Relaxed structures from a DFT study of BO adsorbed on Al-terminated γ-TiAl(110)

They can include metastable forms and reference structures, such as a clean host or a free molecule. Learned potentials proposed many of the starting structures, and made any amorphous part.

A slab (Al48BOTi36), relaxed in rev-vdW-DF2 with the first 48 atoms held:
86
Lattice="12.1905 0 0 -4.0635 11.2331 0 0 0 22.5" pbc="T T F"
Al 0 1.404 6
Al 4.064 1.404 6
Al 8.127 1.404 6
Al 0 4.212 6
Al 4.064 4.212 6
Al 8.127 4.212 6
Al 0 7.021 6
Al 4.064 7.021 6
Al 8.127 7.021 6
Al 0 9.829 6
Al 4.064 9.829 6
Al 8.127 9.829 6
Ti 2.032 0 7.404
Ti 6.095 0 7.404
Ti 10.159 0 7.404
Ti 2.032 2.808 7.404
Ti 6.095 2.808 7.404
Ti 10.159 2.808 7.404
Ti -2.032 5.617 7.404
Ti 2.032 5.617 7.404
Ti 6.095 5.617 7.404
Ti -2.032 8.425 7.404
Ti 2.032 8.425 7.404
Ti 6.095 8.425 7.404
Al 0 1.404 8.808
Al 4.064 1.404 8.808
Al 8.127 1.404 8.808
Al 0 4.212 8.808
Al 4.064 4.212 8.808
Al 8.127 4.212 8.808
Al 0 7.021 8.808
Al 4.064 7.021 8.808
Al 8.127 7.021 8.808
Al 0 9.829 8.808
Al 4.064 9.829 8.808
Al 8.127 9.829 8.808
Ti 2.032 0 10.212
Ti 6.095 0 10.212
Ti 10.159 0 10.212
Ti 2.032 2.808 10.212
Ti 6.095 2.808 10.212
Ti 10.159 2.808 10.212
Ti -2.032 5.617 10.212
Ti 2.032 5.617 10.212
Ti 6.095 5.617 10.212
Ti -2.032 8.425 10.212
Ti 2.032 8.425 10.212
Ti 6.095 8.425 10.212
Al 0.005 1.409 11.631
Al 4.065 1.398 11.635
Al 8.126 1.402 11.634
Al -0.002 4.209 11.626
Al 4.066 4.213 11.63
Al 8.126 4.21 11.633
Al -0.006 7.028 11.64
Al 8.12 7.02 11.637
Al 0.002 9.82 11.637
Al 4.07 9.832 11.626
Al 8.126 9.828 11.632
Al 4.078 7.02 11.653
Ti 10.178 0.014 13.029
Ti 2.037 2.813 13.036
Ti 6.094 2.802 13.042
Ti 10.156 2.815 13.049
Ti 2.02 5.638 13.041
Ti 10.144 5.615 13.048
Ti -2.053 8.424 13.048
Ti -2.04 11.228 13.046
Ti 6.101 5.605 13.065
Ti 2.041 8.402 13.07
Ti 6.083 8.43 13.069
Ti 2.037 11.212 13.051
Al 4.066 4.215 14.337
Al 4.111 9.868 14.338
Al 0.008 1.415 14.364
Al 4.062 1.402 14.364
Al 8.129 1.405 14.359
Al -0.009 4.213 14.354
Al 8.124 4.205 14.363
Al -0.095 7.017 14.401
Al 8.113 7.019 14.371
Al -0.014 9.821 14.366
Al 8.121 9.833 14.36
Al 4.292 7.024 14.581
B 2.139 6.743 14.944
O 2.933 7.173 15.904

A slab (Al48BOTi36), relaxed in rev-vdW-DF2 with the first 48 atoms held:
86
Lattice="12.1905 0 0 -4.0635 11.2331 0 0 0 22.5" pbc="T T F"
Al 0 1.404 6
Al 4.064 1.404 6
Al 8.127 1.404 6
Al 0 4.212 6
Al 4.064 4.212 6
Al 8.127 4.212 6
Al 0 7.021 6
Al 4.064 7.021 6
Al 8.127 7.021 6
Al 0 9.829 6
Al 4.064 9.829 6
Al 8.127 9.829 6
Ti 2.032 0 7.404
Ti 6.095 0 7.404
Ti 10.159 0 7.404
Ti 2.032 2.808 7.404
Ti 6.095 2.808 7.404
Ti 10.159 2.808 7.404
Ti -2.032 5.617 7.404
Ti 2.032 5.617 7.404
Ti 6.095 5.617 7.404
Ti -2.032 8.425 7.404
Ti 2.032 8.425 7.404
Ti 6.095 8.425 7.404
Al 0 1.404 8.808
Al 4.064 1.404 8.808
Al 8.127 1.404 8.808
Al 0 4.212 8.808
Al 4.064 4.212 8.808
Al 8.127 4.212 8.808
Al 0 7.021 8.808
Al 4.064 7.021 8.808
Al 8.127 7.021 8.808
Al 0 9.829 8.808
Al 4.064 9.829 8.808
Al 8.127 9.829 8.808
Ti 2.032 0 10.212
Ti 6.095 0 10.212
Ti 10.159 0 10.212
Ti 2.032 2.808 10.212
Ti 6.095 2.808 10.212
Ti 10.159 2.808 10.212
Ti -2.032 5.617 10.212
Ti 2.032 5.617 10.212
Ti 6.095 5.617 10.212
Ti -2.032 8.425 10.212
Ti 2.032 8.425 10.212
Ti 6.095 8.425 10.212
Al 0.006 1.402 11.637
Al 8.134 1.412 11.641
Al 0.001 4.21 11.63
Al 4.057 4.216 11.626
Al 8.125 4.204 11.639
Al -0.005 7.025 11.628
Al 4.065 7.021 11.634
Al 8.124 7.011 11.637
Al -0.003 9.834 11.629
Al 4.07 9.823 11.625
Al 8.126 9.824 11.634
Al 4.048 1.403 11.653
Ti 6.11 0.023 13.04
Ti -2.015 5.608 13.047
Ti 2.009 5.631 13.022
Ti -2.038 8.422 13.041
Ti 2.031 8.436 13.031
Ti 6.109 11.228 13.047
Ti 2.043 2.81 13.066
Ti 6.084 2.786 13.071
Ti 10.184 2.808 13.051
Ti 6.086 5.594 13.056
Ti 6.103 8.418 13.054
Ti -2.039 11.222 13.069
Al 4.011 4.252 14.337
Al -0.004 9.836 14.336
Al 0.014 1.401 14.371
Al 8.225 1.399 14.403
Al 0.011 4.216 14.361
Al 8.143 4.202 14.366
Al 0.002 7.038 14.364
Al 4.052 7.027 14.357
Al 8.126 7.003 14.365
Al 4.078 9.825 14.355
Al 8.125 9.819 14.364
Al 3.838 1.409 14.582
B 5.992 1.128 14.944
O 5.195 1.545 15.908

A slab (Al48BOTi36), relaxed in rev-vdW-DF2 with the first 48 atoms held:
86
Lattice="12.1905 0 0 -4.0635 11.2331 0 0 0 22.5" pbc="T T F"
Al 0 1.404 6
Al 4.064 1.404 6
Al 8.127 1.404 6
Al 0 4.212 6
Al 4.064 4.212 6
Al 8.127 4.212 6
Al 0 7.021 6
Al 4.064 7.021 6
Al 8.127 7.021 6
Al 0 9.829 6
Al 4.064 9.829 6
Al 8.127 9.829 6
Ti 2.032 0 7.404
Ti 6.095 0 7.404
Ti 10.159 0 7.404
Ti 2.032 2.808 7.404
Ti 6.095 2.808 7.404
Ti 10.159 2.808 7.404
Ti -2.032 5.617 7.404
Ti 2.032 5.617 7.404
Ti 6.095 5.617 7.404
Ti -2.032 8.425 7.404
Ti 2.032 8.425 7.404
Ti 6.095 8.425 7.404
Al 0 1.404 8.808
Al 4.064 1.404 8.808
Al 8.127 1.404 8.808
Al 0 4.212 8.808
Al 4.064 4.212 8.808
Al 8.127 4.212 8.808
Al 0 7.021 8.808
Al 4.064 7.021 8.808
Al 8.127 7.021 8.808
Al 0 9.829 8.808
Al 4.064 9.829 8.808
Al 8.127 9.829 8.808
Ti 2.032 0 10.212
Ti 6.095 0 10.212
Ti 10.159 0 10.212
Ti 2.032 2.808 10.212
Ti 6.095 2.808 10.212
Ti 10.159 2.808 10.212
Ti -2.032 5.617 10.212
Ti 2.032 5.617 10.212
Ti 6.095 5.617 10.212
Ti -2.032 8.425 10.212
Ti 2.032 8.425 10.212
Ti 6.095 8.425 10.212
Al 4.07 1.413 11.633
Al 8.106 1.418 11.627
Al 0.008 4.189 11.629
Al 4.071 4.218 11.642
Al 8.124 4.232 11.637
Al 0.022 7.01 11.61
Al 4.056 7.01 11.631
Al 8.133 7.038 11.639
Al 0.009 9.833 11.634
Al 4.044 9.83 11.623
Al 8.121 9.829 11.648
Al 0.006 1.379 11.654
Ti 10.075 0.025 13.038
Ti 10.133 2.798 13.039
Ti -2.006 5.602 13.006
Ti 2.016 5.603 13.035
Ti -1.967 8.388 12.975
Ti 2.034 8.418 13.046
Ti 6.022 8.425 13.025
Ti 6.089 0.006 13.052
Ti 2.053 2.794 13.058
Ti 6.103 2.839 13.057
Ti 6.115 5.658 13.096
Ti -1.995 11.202 13.156
Al 0.029 6.989 14.347
Al -0.025 1.432 14.357
Al 4.113 1.436 14.371
Al 8.097 1.424 14.365
Al 0 4.193 14.361
Al 4.059 4.23 14.368
Al 8.166 4.239 14.375
Al 4.037 7.015 14.361
Al 8.218 7.072 14.38
Al 0.063 9.796 14.441
Al 4.042 9.829 14.367
Al 7.889 9.96 14.393
B -2.168 9.73 14.763
O -3.053 8.719 15.21
